Relaxed structures from a DFT study of the reaction O-H* + Zr(NMe2)4 → O-Zr(NMe2)3* + HNMe2 (first ligand exchange) on hydroxylated monoclinic ZrO2(-111), with 4.5 bridging OH per nm²

They can include metastable forms and reference structures, such as a clean host or a free molecule. Learned potentials proposed many of the starting structures, and made any amorphous part.

A slab (C8H36N4O78Zr37), relaxed in r2SCAN+rVV10 with the first 45 atoms held:
163
Lattice="11.9703 0 0 -4.9808 11.1149 0 0 0 30" pbc="T T F"
H 0.136 2.003 6.001
H 6.455 5.707 6.001
H 0.808 9.414 6
H 7.439 2.711 6.131
H 1.79 6.416 6.131
H -3.862 10.115 6.135
O -0.314 2.757 6.399
O 6.005 6.461 6.4
O 0.357 10.167 6.4
O 7.946 3.331 6.665
O 2.297 7.037 6.664
O -3.355 10.739 6.665
O 10.665 0.424 7.316
O 5.014 4.129 7.315
O -0.636 7.834 7.316
O 4.149 0.677 7.63
O 8.146 0.699 7.563
Zr 9.684 2.355 7.648
O -1.501 4.382 7.631
O 2.496 4.404 7.561
Zr 4.033 6.059 7.648
O -3.155 8.109 7.562
O 4.819 8.087 7.63
Zr -1.617 9.764 7.648
Zr 3.741 2.632 8.046
Zr -1.91 6.337 8.046
Zr 4.411 10.042 8.046
Zr 6.226 0.108 8.101
Zr 0.575 3.813 8.1
Zr 6.894 7.518 8.101
O 1.751 2.014 8.175
O 8.07 5.719 8.178
O 2.42 9.424 8.178
Zr 0.501 0.4 8.405
Zr 6.821 4.106 8.405
Zr 1.17 7.811 8.405
O 5.89 2.14 8.743
O 0.24 5.845 8.743
O 6.559 9.55 8.743
O -0.659 2.231 9.026
O 5.661 5.936 9.027
O 0.01 9.641 9.027
O 8.57 3.07 9.241
O 2.919 6.775 9.241
O -2.731 10.48 9.241
O 3.791 3.004 9.988
O -1.849 6.722 9.999
O 4.47 10.433 9.97
O 6.669 0.197 10.307
O 1.035 3.899 10.335
O 7.365 7.598 10.319
O 0.247 0.313 10.545
O 6.567 4.028 10.544
O 0.909 7.726 10.549
Zr 5.558 2.035 10.838
Zr 6.237 9.432 10.831
Zr -0.109 5.754 10.893
O -1.408 4.169 11.008
O 4.918 7.874 11.001
O 4.247 0.462 11.056
Zr -0.279 2.338 11.163
Zr 6.046 6.05 11.162
Zr 2.972 7.259 11.248
Zr 0.388 9.748 11.183
Zr 8.621 3.562 11.259
Zr -2.675 10.952 11.273
O 9.743 1.731 11.412
O 4.09 5.431 11.401
O -1.556 9.14 11.432
Zr 8.419 0.171 11.547
Zr 2.773 3.87 11.583
Zr -2.833 7.546 11.617
O 2.45 9.294 11.85
O 1.791 1.851 11.897
O 8.111 5.588 11.9
O 7.291 1.996 12.094
O 1.66 5.709 12.128
O -3.997 9.393 12.094
O 4.544 2.898 12.431
O 5.177 10.293 12.389
O -1.09 6.596 12.502
O -0.223 2.854 13.181
O 6.096 6.521 13.179
O 0.423 10.174 13.236
O 8.979 3.625 13.381
O 3.339 7.371 13.382
O -2.314 11.016 13.505
O 8.093 0.06 13.653
O 2.43 3.749 13.684
O -3.137 7.509 13.745
Zr 1.518 1.769 14.015
Zr 7.822 5.488 14.025
Zr 2.211 9.175 13.98
O 0.208 0.205 14.161
Zr 7.784 2.092 14.312
O 6.587 3.883 14.267
Zr 2.114 5.795 14.313
O 0.927 7.591 14.325
Zr -3.625 9.496 14.277
Zr 5.215 10.681 14.316
Zr 4.591 3.276 14.362
Zr -1.059 6.982 14.591
O 6.427 8.905 14.664
O 9.825 1.524 14.799
Zr -1.346 3.537 14.76
O 4.184 5.214 14.757
Zr 4.983 7.261 14.78
O 5.842 1.508 14.864
O 0.202 5.182 14.878
Zr -0.57 11.042 14.888
O -2.336 5.414 15.032
O 3.321 1.759 15.079
O 3.979 9.192 15.119
O -1.586 9.022 15.223
O 6.75 6.342 15.728
O 1.229 10.014 15.682
O 0.385 2.532 15.765
O 8.619 3.129 16.036
O 3.117 6.854 16.02
H 0.894 3.18 16.265
H 7.272 6.943 16.317
O -3.423 10.339 16.263
H 1.751 10.539 16.294
H 8.136 3.871 16.418
H 2.718 7.643 16.402
H -4.107 10.936 16.578
H 0.729 8.241 16.833
N -1.015 7.058 16.998
H 6.473 9.508 16.959
H 1.026 6.524 17.141
H 2.403 1.234 17.254
H -0.702 4.999 17.328
N -0.934 10.994 17.293
H -2.39 5.519 17.442
C 0.369 7.368 17.381
Zr -2.135 8.99 17.401
H 3.956 1.985 17.587
H 5.74 8.061 17.637
C -1.368 5.81 17.667
N 7.858 8.117 17.75
C 3.349 1.087 17.765
C 6.567 8.784 17.761
H 5.96 0.606 17.901
H 0.779 9.957 18.035
C 0.268 10.911 18.138
H 7.101 6.29 18.53
H 0.477 7.556 18.456
H 6.377 9.285 18.725
H 3.169 1.038 18.846
H -1.246 5.88 18.756
C 7.79 7.103 18.806
H 8.761 6.67 19.018
H -3.256 10.336 19.137
H 0.004 11.018 19.197
N -1.729 8.886 19.431
H 7.411 7.535 19.744
C -2.676 9.854 19.946
H -0.352 7.481 20.158
C -1.025 8.258 20.515
H -2.187 10.675 20.492
H -3.416 9.395 20.617
H -0.425 8.981 21.092
H -1.722 7.787 21.227

A slab (C8H36N4O78Zr37), relaxed in r2SCAN+rVV10 with the first 45 atoms held:
163
Lattice="11.9703 0 0 -4.9808 11.1149 0 0 0 30" pbc="T T F"
H 0.136 2.003 6.001
H 6.455 5.707 6.001
H 0.808 9.414 6
H 7.439 2.711 6.131
H 1.79 6.416 6.131
H -3.862 10.115 6.135
O -0.314 2.757 6.399
O 6.005 6.461 6.4
O 0.357 10.167 6.4
O 7.946 3.331 6.665
O 2.297 7.037 6.664
O -3.355 10.739 6.665
O 10.665 0.424 7.316
O 5.014 4.129 7.315
O -0.636 7.834 7.316
O 4.149 0.677 7.63
O 8.146 0.699 7.563
Zr 9.684 2.355 7.648
O -1.501 4.382 7.631
O 2.496 4.404 7.561
Zr 4.033 6.059 7.648
O -3.155 8.109 7.562
O 4.819 8.087 7.63
Zr -1.617 9.764 7.648
Zr 3.741 2.632 8.046
Zr -1.91 6.337 8.046
Zr 4.411 10.042 8.046
Zr 6.226 0.108 8.101
Zr 0.575 3.813 8.1
Zr 6.894 7.518 8.101
O 1.751 2.014 8.175
O 8.07 5.719 8.178
O 2.42 9.424 8.178
Zr 0.501 0.4 8.405
Zr 6.821 4.106 8.405
Zr 1.17 7.811 8.405
O 5.89 2.14 8.743
O 0.24 5.845 8.743
O 6.559 9.55 8.743
O -0.659 2.231 9.026
O 5.661 5.936 9.027
O 0.01 9.641 9.027
O 8.57 3.07 9.241
O 2.919 6.775 9.241
O -2.731 10.48 9.241
O 3.782 2.997 10.005
O -1.84 6.714 9.989
O 4.47 10.451 9.975
O 6.665 0.211 10.309
O 1.046 3.886 10.335
O 7.352 7.585 10.301
O 0.253 0.323 10.535
O 6.565 4.021 10.544
O 0.914 7.719 10.552
Zr 6.222 9.444 10.845
Zr 5.528 2.047 10.884
Zr -0.078 5.728 10.857
O -1.402 4.176 11.029
O 4.919 7.891 11.026
O 4.237 0.45 11.062
Zr -0.261 2.332 11.123
Zr 6.045 6.032 11.159
Zr 2.973 7.262 11.244
Zr 0.404 9.752 11.16
Zr 8.613 3.562 11.267
Zr -2.68 10.931 11.284
O 9.742 1.766 11.415
O 4.083 5.432 11.391
O -1.542 9.12 11.446
Zr 8.421 0.196 11.552
Zr -2.876 7.554 11.566
Zr 2.823 3.838 11.651
O 2.479 9.318 11.83
O 1.791 1.831 11.931
O 8.113 5.571 11.895
O 7.284 2.003 12.113
O 1.664 5.682 12.127
O -4.009 9.383 12.056
O 5.237 10.439 12.406
O 4.553 2.892 12.506
O -1.107 6.569 12.464
O -0.204 2.828 13.147
O 6.078 6.458 13.154
O 0.496 10.244 13.184
O 3.329 7.405 13.355
O 8.931 3.644 13.464
O -2.405 10.963 13.508
O 8.14 0.11 13.68
O -3.176 7.451 13.667
O 2.421 3.737 13.777
Zr 7.791 5.499 14.05
Zr 2.224 9.194 13.988
Zr 1.537 1.727 14.056
O 0.899 7.606 14.19
Zr 2.108 5.833 14.293
Zr 7.73 2.073 14.356
O 6.571 3.871 14.374
Zr -1.081 7.007 14.401
O 6.316 8.902 14.368
Zr -3.653 9.396 14.358
Zr 5.236 10.724 14.362
O 0.248 0.183 14.531
Zr 4.547 3.321 14.591
Zr -1.237 3.608 14.642
O 4.157 5.309 14.712
Zr 4.963 7.309 14.722
Zr -0.611 10.898 14.797
O 0.182 5.249 14.856
O 5.791 1.443 15.015
O 9.747 1.73 14.995
O -1.531 8.989 14.984
O 3.294 1.653 15.086
O -2.333 5.429 15.119
O 3.996 9.235 15.105
O 0.392 2.662 15.747
O 6.758 6.524 15.662
O 1.246 9.941 15.652
O 2.972 6.933 15.986
H 7.272 7.28 16.054
H 0.884 3.382 16.157
O -3.929 8.8 16.316
H 2.528 7.691 16.383
O 7.627 2.331 16.533
H 1.706 10.251 16.483
H 9.04 0.365 16.76
H -3.134 8.711 16.848
H 2.68 3.126 16.85
N 4.775 3.444 16.903
H 8.478 2.203 16.963
H 3.178 4.812 17.136
H -2.924 10.919 17.094
N -0.781 10.982 17.15
H 6.649 4.407 17.173
H 5.254 5.473 17.274
H 2.732 1.399 17.378
Zr 5.849 1.437 17.379
C 3.411 3.76 17.352
C 5.622 4.474 17.522
H -1.408 8.985 17.483
C 2.874 0.348 17.589
H 0.329 9.208 17.556
H 4.17 9.981 17.682
C 3.804 11.016 17.712
C -0.617 9.675 17.804
N 2.377 11.08 17.975
H 3.284 3.622 18.432
H 9.363 0.417 18.5
H 5.608 4.375 18.616
H 2.747 0.183 18.665
H -0.695 9.774 18.893
H 2.287 9.228 19.023
C 2.155 10.307 19.195
N 5.58 1.884 19.384
H 7.682 2.014 19.536
H 1.158 10.473 19.596
H 3.499 1.888 19.692
H 2.878 10.593 19.972
C 6.785 2.198 20.132
C 4.425 2.112 20.22
H 6.8 3.255 20.441
H 4.37 3.153 20.574
H 6.862 1.591 21.046
H 4.46 1.474 21.118

A slab (C8H36N4O78Zr37), relaxed in r2SCAN+rVV10 with the first 45 atoms held:
163
Lattice="11.9703 0 0 -4.9808 11.1149 0 0 0 30" pbc="T T F"
H 0.136 2.003 6.001
H 6.455 5.707 6.001
H 0.808 9.414 6
H 7.439 2.711 6.131
H 1.79 6.416 6.131
H -3.862 10.115 6.135
O -0.314 2.757 6.399
O 6.005 6.461 6.4
O 0.357 10.167 6.4
O 7.946 3.331 6.665
O 2.297 7.037 6.664
O -3.355 10.739 6.665
O 10.665 0.424 7.316
O 5.014 4.129 7.315
O -0.636 7.834 7.316
O 4.149 0.677 7.63
O 8.146 0.699 7.563
Zr 9.684 2.355 7.648
O -1.501 4.382 7.631
O 2.496 4.404 7.561
Zr 4.033 6.059 7.648
O -3.155 8.109 7.562
O 4.819 8.087 7.63
Zr -1.617 9.764 7.648
Zr 3.741 2.632 8.046
Zr -1.91 6.337 8.046
Zr 4.411 10.042 8.046
Zr 6.226 0.108 8.101
Zr 0.575 3.813 8.1
Zr 6.894 7.518 8.101
O 1.751 2.014 8.175
O 8.07 5.719 8.178
O 2.42 9.424 8.178
Zr 0.501 0.4 8.405
Zr 6.821 4.106 8.405
Zr 1.17 7.811 8.405
O 5.89 2.14 8.743
O 0.24 5.845 8.743
O 6.559 9.55 8.743
O -0.659 2.231 9.026
O 5.661 5.936 9.027
O 0.01 9.641 9.027
O 8.57 3.07 9.241
O 2.919 6.775 9.241
O -2.731 10.48 9.241
O 3.783 3.001 10.004
O -1.842 6.716 9.99
O 4.473 10.452 9.974
O 6.665 0.211 10.308
O 1.047 3.888 10.334
O 7.355 7.585 10.302
O 0.254 0.324 10.536
O 6.565 4.022 10.544
O 0.912 7.718 10.552
Zr 6.225 9.442 10.843
Zr 5.527 2.048 10.885
Zr -0.079 5.729 10.857
O -1.402 4.175 11.026
O 4.92 7.888 11.021
O 4.234 0.452 11.056
Zr -0.259 2.334 11.124
Zr 6.045 6.033 11.159
Zr 2.973 7.263 11.243
Zr 0.403 9.752 11.159
Zr 8.615 3.558 11.265
Zr -2.681 10.934 11.284
O 9.745 1.762 11.417
O 4.086 5.433 11.395
O -1.545 9.122 11.447
Zr 8.418 0.194 11.549
Zr -2.875 7.555 11.572
Zr 2.823 3.839 11.65
O 2.482 9.316 11.824
O 1.79 1.836 11.928
O 8.115 5.568 11.895
O 7.284 2.003 12.11
O 1.666 5.683 12.127
O -4.012 9.384 12.062
O 5.235 10.421 12.405
O 4.554 2.893 12.508
O -1.111 6.568 12.465
O -0.202 2.837 13.148
O 6.086 6.469 13.158
O 0.503 10.254 13.174
O 3.337 7.407 13.354
O 8.933 3.638 13.461
O -2.402 10.98 13.505
O 8.142 0.113 13.673
O -3.185 7.449 13.68
O 2.426 3.742 13.778
Zr 7.804 5.488 14.04
Zr 2.221 9.196 13.984
Zr 1.54 1.734 14.058
O 0.904 7.602 14.18
Zr 2.111 5.834 14.295
Zr 7.728 2.07 14.357
O 6.574 3.873 14.377
Zr -1.078 7.005 14.404
O 6.325 8.911 14.434
Zr -3.626 9.406 14.364
Zr 5.236 10.731 14.353
O 0.245 0.191 14.511
Zr 4.548 3.321 14.595
Zr -1.233 3.606 14.646
O 4.166 5.313 14.717
Zr 4.963 7.315 14.715
Zr -0.609 10.904 14.793
O 0.189 5.246 14.861
O -1.511 8.984 14.921
O 5.785 1.449 15.003
O 9.746 1.726 14.999
O 3.29 1.659 15.098
O -2.332 5.419 15.117
O 3.994 9.241 15.1
O 1.245 9.946 15.638
O 6.781 6.521 15.675
O 0.386 2.657 15.751
O 2.978 6.942 15.985
H 7.344 7.212 16.074
H 0.878 3.37 16.175
H 2.531 7.699 16.382
O -3.765 9.035 16.374
O 7.618 2.294 16.534
H 1.689 10.243 16.487
H 9.047 0.346 16.8
H 2.672 3.181 16.832
H 7.379 9.256 16.812
N 4.774 3.446 16.911
H 8.468 2.179 16.969
H 3.209 4.856 17.112
N -0.761 10.956 17.136
H 6.666 4.374 17.179
H -2.891 11.1 17.2
C 3.413 3.801 17.339
H 5.292 5.468 17.266
Zr 5.831 1.418 17.381
H -1.602 9.044 17.429
H 0.172 9.057 17.393
H 2.931 1.502 17.498
C 5.639 4.464 17.524
C 2.974 0.432 17.668
C -0.708 9.6 17.724
H 4.143 9.939 17.689
C 3.781 10.976 17.734
N 2.348 11.035 17.954
H 3.266 3.674 18.418
H 9.318 0.354 18.552
H 5.622 4.375 18.619
H 2.899 0.242 18.745
H -0.697 9.662 18.818
H 2.204 9.16 18.954
C 2.079 10.237 19.147
N 5.636 1.899 19.39
H 7.745 1.901 19.521
H 1.071 10.405 19.517
H 3.564 2.044 19.736
H 2.777 10.498 19.955
C 6.867 2.156 20.118
C 4.513 2.24 20.232
H 6.95 3.217 20.399
H 4.527 3.3 20.532
H 6.913 1.569 21.048
H 4.531 1.649 21.161

A slab (C8H36N4O78Zr37), relaxed in r2SCAN+rVV10 with the first 45 atoms held:
163
Lattice="11.9703 0 0 -4.9808 11.1149 0 0 0 30" pbc="T T F"
H 0.136 2.003 6.001
H 6.455 5.707 6.001
H 0.808 9.414 6
H 7.439 2.71 6.131
H 1.79 6.416 6.131
H -3.862 10.115 6.135
O -0.314 2.757 6.399
O 6.005 6.461 6.4
O 0.357 10.167 6.4
O 7.946 3.331 6.665
O 2.297 7.037 6.664
O -3.355 10.739 6.665
O 10.665 0.424 7.316
O 5.014 4.129 7.315
O -0.636 7.834 7.316
O 4.15 0.677 7.63
O 8.146 0.699 7.563
Zr 9.684 2.355 7.648
O -1.501 4.382 7.631
O 2.496 4.404 7.561
Zr 4.033 6.059 7.648
O -3.154 8.109 7.562
O 4.819 8.087 7.63
Zr -1.617 9.764 7.648
Zr 3.741 2.632 8.046
Zr -1.91 6.337 8.046
Zr 4.411 10.042 8.046
Zr 6.226 0.108 8.101
Zr 0.575 3.813 8.1
Zr 6.894 7.518 8.101
O 1.75 2.014 8.175
O 8.07 5.719 8.178
O 2.42 9.424 8.178
Zr 0.501 0.4 8.405
Zr 6.821 4.106 8.405
Zr 1.17 7.811 8.405
O 5.89 2.14 8.743
O 0.24 5.845 8.743
O 6.559 9.55 8.743
O -0.659 2.231 9.026
O 5.661 5.936 9.027
O 0.01 9.641 9.027
O 8.57 3.07 9.241
O 2.919 6.775 9.241
O -2.731 10.48 9.24
O 3.791 3.003 9.988
O -1.849 6.722 9.999
O 4.47 10.433 9.97
O 6.669 0.197 10.308
O 1.035 3.899 10.335
O 7.364 7.598 10.319
O 0.247 0.313 10.546
O 6.567 4.028 10.545
O 0.909 7.726 10.549
Zr 5.558 2.035 10.838
Zr 6.237 9.432 10.83
Zr -0.109 5.754 10.892
O -1.408 4.169 11.008
O 4.917 7.874 11.001
O 4.247 0.462 11.056
Zr -0.279 2.338 11.163
Zr 6.046 6.05 11.162
Zr 2.972 7.259 11.247
Zr 0.388 9.748 11.182
Zr 8.621 3.562 11.259
Zr -2.676 10.952 11.273
O 9.743 1.731 11.412
O 4.089 5.431 11.402
O -1.556 9.14 11.432
Zr 8.419 0.171 11.547
Zr 2.773 3.87 11.583
Zr -2.833 7.546 11.617
O 2.449 9.293 11.85
O 1.791 1.851 11.897
O 8.111 5.588 11.9
O 7.291 1.996 12.094
O 1.66 5.709 12.128
O -3.997 9.393 12.094
O 4.545 2.899 12.431
O 5.177 10.293 12.389
O -1.09 6.596 12.502
O -0.223 2.854 13.181
O 6.095 6.521 13.179
O 0.422 10.174 13.236
O 8.979 3.625 13.381
O 3.338 7.371 13.383
O -2.315 11.015 13.505
O 8.092 0.059 13.652
O 2.431 3.749 13.684
O -3.137 7.509 13.745
Zr 1.518 1.769 14.014
Zr 7.822 5.488 14.025
Zr 2.211 9.174 13.98
O 0.208 0.205 14.161
Zr 7.784 2.092 14.312
O 6.587 3.883 14.268
Zr 2.114 5.794 14.312
O 0.927 7.591 14.326
Zr -3.625 9.496 14.276
Zr 5.215 10.681 14.316
Zr 4.591 3.275 14.362
Zr -1.059 6.982 14.59
O 6.426 8.906 14.663
O 9.825 1.523 14.8
Zr -1.346 3.537 14.76
O 4.184 5.213 14.756
Zr 4.983 7.261 14.78
O 5.841 1.508 14.864
O 0.202 5.182 14.877
Zr -0.57 11.042 14.887
O -2.336 5.415 15.032
O 3.321 1.758 15.079
O 3.978 9.193 15.119
O -1.587 9.021 15.223
O 6.75 6.343 15.728
O 1.229 10.014 15.683
O 0.385 2.532 15.765
O 8.62 3.129 16.037
O 3.117 6.854 16.02
H 0.895 3.179 16.265
H 7.273 6.945 16.317
O -3.425 10.337 16.263
H 1.75 10.54 16.293
H 8.136 3.872 16.417
H 2.719 7.644 16.401
H -4.109 10.935 16.575
H 0.728 8.243 16.834
N -1.014 7.057 16.998
H 6.473 9.506 16.96
H 1.028 6.527 17.141
H 2.4 1.232 17.253
H -0.695 4.999 17.326
N -0.937 10.993 17.295
H -2.385 5.515 17.44
C 0.37 7.37 17.382
Zr -2.136 8.988 17.4
H 3.954 1.984 17.585
H 5.738 8.056 17.632
C -1.364 5.808 17.666
N 7.857 8.111 17.745
C 3.346 1.086 17.765
C 6.566 8.778 17.76
H 5.956 0.605 17.902
H 0.776 9.957 18.034
C 0.264 10.91 18.139
H 7.1 6.283 18.521
H 0.477 7.557 18.457
H 6.376 9.275 18.726
H 3.166 1.038 18.846
H -1.242 5.877 18.755
C 7.789 7.094 18.799
H 8.761 6.661 19.009
H -3.26 10.332 19.127
H 0 11.016 19.198
N -1.734 8.883 19.429
H 7.411 7.524 19.739
C -2.683 9.851 19.938
H -0.358 7.48 20.162
C -1.033 8.257 20.516
H -2.198 10.672 20.486
H -3.427 9.392 20.606
H -0.435 8.981 21.094
H -1.732 7.786 21.226

A slab (C6H29N3O78Zr37), relaxed in r2SCAN+rVV10 with the first 45 atoms held:
153
Lattice="11.9703 0 0 -4.9808 11.1149 0 0 0 30" pbc="T T F"
H 0.136 2.003 6.001
H 6.455 5.707 6.001
H 0.808 9.414 6
H 7.439 2.711 6.131
H 1.79 6.416 6.131
H -3.862 10.115 6.135
O -0.314 2.757 6.399
O 6.005 6.461 6.4
O 0.357 10.167 6.4
O 7.946 3.331 6.665
O 2.297 7.037 6.664
O -3.355 10.739 6.665
O 10.665 0.424 7.316
O 5.014 4.129 7.315
O -0.636 7.834 7.316
O 4.149 0.677 7.63
O 8.146 0.699 7.563
Zr 9.684 2.355 7.648
O -1.501 4.382 7.631
O 2.496 4.404 7.561
Zr 4.033 6.059 7.648
O -3.155 8.109 7.562
O 4.819 8.087 7.63
Zr -1.617 9.764 7.648
Zr 3.741 2.632 8.046
Zr -1.91 6.337 8.046
Zr 4.411 10.042 8.046
Zr 6.226 0.108 8.101
Zr 0.575 3.813 8.1
Zr 6.894 7.518 8.101
O 1.751 2.014 8.175
O 8.07 5.719 8.178
O 2.42 9.424 8.178
Zr 0.501 0.4 8.405
Zr 6.821 4.106 8.405
Zr 1.17 7.811 8.405
O 5.89 2.14 8.743
O 0.24 5.845 8.743
O 6.559 9.55 8.743
O -0.659 2.231 9.026
O 5.661 5.936 9.027
O 0.01 9.641 9.027
O 8.57 3.07 9.241
O 2.919 6.775 9.241
O -2.731 10.48 9.241
O 3.786 2.989 9.993
O -1.85 6.722 9.997
O 4.462 10.418 9.977
O 6.67 0.198 10.307
O 1.036 3.89 10.339
O 7.359 7.593 10.316
O 0.25 0.315 10.542
O 6.565 4.023 10.544
O 0.913 7.726 10.546
Zr 5.556 2.029 10.839
Zr 6.236 9.434 10.84
Zr -0.107 5.752 10.886
O -1.401 4.169 11.027
O 4.921 7.878 11.038
O 4.244 0.461 11.074
Zr -0.28 2.332 11.163
Zr 6.046 6.043 11.16
Zr 2.971 7.255 11.246
Zr 0.397 9.746 11.169
Zr 8.621 3.56 11.253
Zr -2.683 10.938 11.286
O 9.732 1.741 11.384
O 4.077 5.425 11.387
O -1.548 9.139 11.437
Zr 8.426 0.173 11.561
Zr 2.771 3.861 11.592
Zr -2.84 7.556 11.612
O 1.783 1.832 11.924
O 8.115 5.588 11.893
O 2.461 9.288 11.856
O 7.29 1.994 12.103
O 1.655 5.707 12.127
O -4.001 9.389 12.088
O 4.556 2.909 12.438
O 5.226 10.385 12.397
O -1.084 6.601 12.491
O -0.243 2.771 13.197
O 6.067 6.429 13.177
O 0.455 10.2 13.206
O 8.963 3.627 13.378
O 3.328 7.368 13.384
O -2.377 10.998 13.544
O 8.091 0.046 13.665
O 2.417 3.742 13.686
O -3.143 7.479 13.732
Zr 1.492 1.75 14.049
Zr 7.818 5.478 14.013
Zr 2.204 9.176 13.994
Zr 7.794 2.089 14.312
O 6.595 3.883 14.348
Zr 2.105 5.785 14.311
O 0.928 7.593 14.334
Zr 4.593 3.277 14.369
O 6.329 8.826 14.444
Zr -3.668 9.414 14.371
Zr 5.22 10.655 14.35
O 0.256 0.141 14.509
Zr -1.047 6.964 14.552
O 9.822 1.52 14.777
Zr -1.361 3.527 14.777
O 4.167 5.203 14.774
Zr 4.952 7.247 14.76
Zr -0.567 11.053 14.807
O 5.851 1.501 14.85
O 0.191 5.181 14.852
O -2.338 5.408 15.03
O 3.32 1.768 15.071
O -1.474 9.069 15.098
O 3.958 9.197 15.153
O 6.75 6.407 15.738
O 1.193 10.01 15.724
O 0.382 2.612 15.775
O 8.669 3.119 16.044
O 3.069 6.845 16.018
H 7.249 7.151 16.122
H 0.878 3.306 16.221
H 1.747 10.62 16.219
H 8.2 3.872 16.423
H 2.665 7.636 16.39
O -3.769 8.969 16.402
H 1.809 0.523 16.962
N -1.044 7.04 16.969
H 0.693 8.242 17.046
Zr -2.044 8.97 17.227
N -1.144 10.989 17.166
H 0.987 6.526 17.333
H 9.307 5.776 17.449
H 2.926 1.78 17.469
H -1.084 4.981 17.48
C 0.279 7.342 17.52
C 2.694 0.715 17.576
C -1.614 5.92 17.709
H 5.439 1.137 17.784
H 0.732 10.518 18.041
C 4.956 0.188 18.061
H 2.428 0.517 18.623
H 0.24 7.491 18.61
H -1.539 6.087 18.791
H 7.591 8.374 18.903
H 4.607 0.287 19.096
N -2.352 8.809 19.283
C -3.685 8.453 19.744
H -0.439 9.185 20.073
H 8.284 7.488 20.274
C -1.444 8.909 20.402
H -4.088 9.205 20.439
H -1.365 7.959 20.954
H -1.775 9.67 21.126

A slab (C6H29N3O78Zr37), relaxed in r2SCAN+rVV10 with the first 45 atoms held:
153
Lattice="11.9703 0 0 -4.9808 11.1149 0 0 0 30" pbc="T T F"
H 0.136 2.003 6.001
H 6.455 5.707 6.001
H 0.808 9.414 6
H 7.439 2.71 6.131
H 1.79 6.416 6.131
H -3.862 10.115 6.135
O -0.314 2.757 6.399
O 6.005 6.461 6.4
O 0.357 10.167 6.4
O 7.946 3.331 6.665
O 2.297 7.037 6.664
O -3.355 10.739 6.665
O 10.665 0.424 7.316
O 5.014 4.129 7.315
O -0.636 7.834 7.316
O 4.15 0.677 7.63
O 8.146 0.699 7.563
Zr 9.684 2.355 7.648
O -1.501 4.382 7.631
O 2.496 4.404 7.561
Zr 4.033 6.059 7.648
O -3.154 8.109 7.562
O 4.819 8.087 7.63
Zr -1.617 9.764 7.648
Zr 3.741 2.632 8.046
Zr -1.91 6.337 8.046
Zr 4.411 10.042 8.046
Zr 6.226 0.108 8.101
Zr 0.575 3.813 8.1
Zr 6.894 7.518 8.101
O 1.75 2.014 8.175
O 8.07 5.719 8.178
O 2.42 9.424 8.178
Zr 0.501 0.4 8.405
Zr 6.821 4.106 8.405
Zr 1.17 7.811 8.405
O 5.89 2.14 8.743
O 0.24 5.845 8.743
O 6.559 9.55 8.743
O -0.659 2.231 9.026
O 5.661 5.936 9.027
O 0.01 9.641 9.027
O 8.57 3.07 9.241
O 2.919 6.775 9.241
O -2.731 10.48 9.24
O 3.792 3.008 9.977
O -1.864 6.694 9.993
O 4.47 10.427 9.997
O 6.69 0.183 10.317
O 1.02 3.902 10.306
O 7.355 7.595 10.339
O 0.243 0.316 10.546
O 6.57 4.02 10.542
O 0.914 7.728 10.544
Zr 5.567 2.024 10.84
Zr -0.094 5.734 10.839
Zr 6.212 9.456 10.886
O 4.252 0.468 11.037
O 4.919 7.874 11.027
O -1.406 4.165 11.074
Zr -0.272 2.336 11.168
Zr 6.04 6.036 11.163
Zr 0.395 9.748 11.16
Zr -2.679 10.96 11.245
Zr 8.617 3.528 11.286
Zr 2.97 7.265 11.253
O 9.753 1.728 11.437
O 4.082 5.446 11.384
O -1.573 9.13 11.388
Zr 8.46 0.146 11.612
Zr 2.776 3.878 11.561
Zr -2.879 7.566 11.592
O 1.791 1.878 11.856
O 8.103 5.536 11.924
O 2.465 9.292 11.893
O 7.299 1.979 12.089
O 1.639 5.699 12.103
O -3.995 9.412 12.126
O 4.557 2.974 12.397
O -1.094 6.614 12.437
O 5.236 10.306 12.491
O -0.214 2.789 13.206
O 6.076 6.475 13.198
O 0.417 10.134 13.176
O 3.313 7.331 13.378
O -2.322 11.074 13.383
O 8.924 3.587 13.546
O 8.158 0.07 13.732
O 2.44 3.751 13.665
O -3.234 7.447 13.685
Zr 1.534 1.766 13.994
Zr 7.812 5.455 14.049
Zr 2.167 9.183 14.013
O 0.259 0.182 14.333
Zr 2.144 5.794 14.311
O 0.945 7.588 14.348
Zr -3.546 9.49 14.31
O 5.66 1.417 14.448
Zr 7.633 2.004 14.374
Zr 4.55 3.246 14.35
Zr -1.057 6.982 14.368
O 6.577 3.846 14.51
Zr 5.274 10.669 14.552
Zr -1.235 3.645 14.807
O 0.201 5.206 14.85
O 4.172 5.224 14.776
Zr 4.959 7.232 14.777
O -1.483 8.91 14.771
Zr -0.699 10.953 14.76
O 6.511 8.886 14.852
O 3.981 9.113 15.028
O 9.829 1.659 15.1
O -2.33 5.474 15.071
O 3.288 1.788 15.153
O 0.524 2.599 15.724
O 1.1 10.111 15.737
O 6.702 6.317 15.775
O 3.019 6.825 16.044
O -2.58 10.549 16.017
H 1.599 10.854 16.123
H 1.078 3.208 16.22
H 7.199 7.009 16.224
H 1.995 0.225 16.39
O 7.533 1.558 16.405
H 2.551 7.578 16.422
H 8.129 4.238 16.949
N 5.279 10.741 16.965
H 0.036 0.813 17.052
Zr 9.261 1.558 17.226
N 10.154 3.58 17.16
H 7.304 10.208 17.331
H 3.65 9.487 17.439
H 9.247 5.484 17.484
H 5.224 8.683 17.481
C 6.604 11.03 17.52
C 9.01 4.418 17.572
C 4.698 9.626 17.705
H -0.219 4.843 17.791
H 0.059 3.108 18.038
C -0.7 3.891 18.06
H 11.543 0.06 18.61
H 8.735 4.207 18.615
H 4.769 9.794 18.787
H 6.954 0.988 18.938
H -1.052 3.983 19.095
N 8.992 1.402 19.289
C 7.662 1.063 19.768
H 10.917 1.771 20.053
H 7.658 0.1 20.303
C 9.913 1.508 20.396
H 7.277 1.822 20.466
H 9.989 0.565 20.96
H 9.597 2.282 21.114
